Relaxed structures: P42/mnm MnF2(101) on P42/mnm ZnF2(101)

1 cell of MnF2(101) on 1 of ZnF2(101), with [010] along [010]; the film is strained by −3.1% and −3.7% in the plane and +3.8% along its normal. The learned potential PET-MAD placed the film on the substrate, for up to three pairs of terminations. DFT then relaxed up to 6 Å on each side of the interface, with the rest of the substrate held and the rest of the film rigid, and the same atoms of each slab alone.

The interface (56 F, 14 Mn and 14 Zn atoms), relaxed in r2SCAN+rVV10:
84
Lattice="4.683 0 0 0 5.6338 0 0 0 50.4" pbc="T T F"
F 0.94 0.797 6.816
F 1.398 3.614 6.814
Zn 2.195 2.051 7.6
Zn 0.142 4.866 7.603
F 3.269 0.369 8.273
F 3.755 3.182 8.273
F 1.424 1.882 9.445
F 0.917 4.696 9.445
Zn 2.375 0.238 10.14
Zn 4.647 3.054 10.141
F 3.765 1.421 10.935
F 3.259 4.24 10.934
F 1.418 0.152 11.965
F 0.924 2.969 11.965
Zn 0 1.331 12.753
Zn 2.341 4.148 12.753
F 3.265 2.51 13.541
F 3.76 5.327 13.541
F 0.924 1.228 14.568
F 1.418 4.045 14.568
Zn 2.341 2.407 15.357
Zn 0 5.224 15.357
F 3.265 0.769 16.145
F 3.76 3.585 16.145
F 1.418 2.304 17.172
F 0.924 5.121 17.172
Zn 2.341 0.665 17.96
Zn 0 3.482 17.96
F 3.76 1.844 18.748
F 3.265 4.661 18.748
F 1.413 0.563 19.764
F 0.929 3.38 19.765
Zn 0.004 1.751 20.551
Zn 2.337 4.568 20.551
F 3.745 0.128 21.335
F 3.28 2.945 21.334
F 0.943 1.639 22.353
F 1.4 4.456 22.354
Zn 4.675 0.01 23.133
Zn 2.352 2.827 23.133
F 3.312 1.234 23.938
F 3.715 4.051 23.938
F 1.465 2.761 24.964
F 0.878 5.58 24.965
Mn 2.356 1.067 25.838
Mn 4.672 3.885 25.838
F 3.783 2.225 26.743
F 3.244 5.041 26.743
F 1.44 0.997 27.777
F 0.905 3.813 27.776
Mn 0.012 2.148 28.675
Mn 2.332 4.965 28.675
F 3.783 0.476 29.547
F 3.246 3.295 29.548
F 0.92 2.038 30.631
F 1.425 4.854 30.631
Mn 0.002 0.391 31.489
Mn 2.343 3.208 31.489
F 3.261 1.562 32.346
F 3.766 4.379 32.346
F 0.92 0.255 33.453
F 1.425 3.072 33.453
Mn 2.343 1.425 34.311
Mn 0.002 4.242 34.311
F 3.766 2.596 35.168
F 3.261 5.413 35.168
F 1.425 1.289 36.275
F 0.92 4.106 36.275
Mn 0.002 2.46 37.133
Mn 2.343 5.277 37.133
F 3.766 0.814 37.99
F 3.261 3.63 37.99
F 0.92 2.324 39.097
F 1.425 5.141 39.097
Mn 0.002 0.677 39.955
Mn 2.343 3.494 39.955
F 3.261 1.848 40.812
F 3.766 4.665 40.812
F 0.92 0.541 41.919
F 1.425 3.358 41.919
Mn 2.343 1.712 42.776
Mn 0.002 4.529 42.776
F 3.261 0.065 43.634
F 3.766 2.882 43.634

The slab of P42/mnm ZnF2(101) alone (28 F and 14 Zn atoms), relaxed in r2SCAN+rVV10:
42
Lattice="4.683 0 0 0 5.6338 0 0 0 30.24" pbc="T T F"
F 0.94 0.797 6.578
F 1.398 3.614 6.577
Zn 2.195 2.051 7.363
Zn 0.142 4.866 7.366
F 3.269 0.369 8.036
F 3.755 3.182 8.036
F 1.424 1.882 9.207
F 0.917 4.696 9.207
Zn 2.375 0.238 9.902
Zn 4.647 3.054 9.904
F 3.765 1.421 10.697
F 3.259 4.24 10.696
F 1.418 0.152 11.727
F 0.924 2.969 11.727
Zn 0 1.331 12.516
Zn 2.341 4.148 12.516
F 3.265 2.51 13.304
F 3.76 5.327 13.304
F 0.924 1.228 14.331
F 1.418 4.045 14.331
Zn 2.341 2.407 15.119
Zn 0 5.224 15.119
F 3.265 0.769 15.907
F 3.76 3.585 15.907
F 1.418 2.304 16.934
F 0.924 5.121 16.934
Zn 2.341 0.665 17.723
Zn 0 3.482 17.723
F 3.76 1.844 18.511
F 3.265 4.661 18.511
F 1.425 0.573 19.543
F 0.917 3.391 19.542
Zn 0.035 1.758 20.334
Zn 2.307 4.575 20.333
F 3.769 0.113 21.031
F 3.259 2.931 21.029
F 0.931 1.628 22.201
F 1.415 4.444 22.202
Zn 2.489 2.762 22.872
Zn 4.541 5.58 22.874
F 3.29 1.202 23.661
F 3.738 4.021 23.663

The strained slab of P42/mnm MnF2(101) alone (28 F and 14 Mn atoms), relaxed in r2SCAN+rVV10:
42
Lattice="4.683 0 0 0 5.6338 0 0 0 32" pbc="T T F"
F 1.481 2.744 6.736
F 0.863 5.561 6.735
Mn 2.244 1.114 7.561
Mn 0.101 3.931 7.561
F 3.789 2.25 8.375
F 3.238 5.066 8.374
F 1.451 0.999 9.512
F 0.895 3.816 9.512
Mn 4.666 2.13 10.353
Mn 2.363 4.946 10.353
F 3.783 0.463 11.234
F 3.247 3.281 11.236
F 0.92 2.007 12.32
F 1.425 4.824 12.32
Mn 0.002 0.36 13.178
Mn 2.343 3.177 13.178
F 3.261 1.531 14.036
F 3.766 4.348 14.036
F 0.92 0.224 15.142
F 1.425 3.041 15.142
Mn 2.343 1.395 16
Mn 0.002 4.212 16
F 3.766 2.565 16.858
F 3.261 5.382 16.858
F 1.425 1.259 17.964
F 0.92 4.076 17.964
Mn 0.002 2.429 18.822
Mn 2.343 5.246 18.822
F 3.766 0.783 19.68
F 3.261 3.6 19.68
F 0.92 2.293 20.786
F 1.425 5.11 20.786
Mn 0.002 0.647 21.644
Mn 2.343 3.464 21.644
F 3.261 1.817 22.502
F 3.766 4.634 22.502
F 0.92 0.511 23.608
F 1.425 3.327 23.608
Mn 2.343 1.681 24.466
Mn 0.002 4.498 24.466
F 3.261 0.035 25.323
F 3.766 2.852 25.323
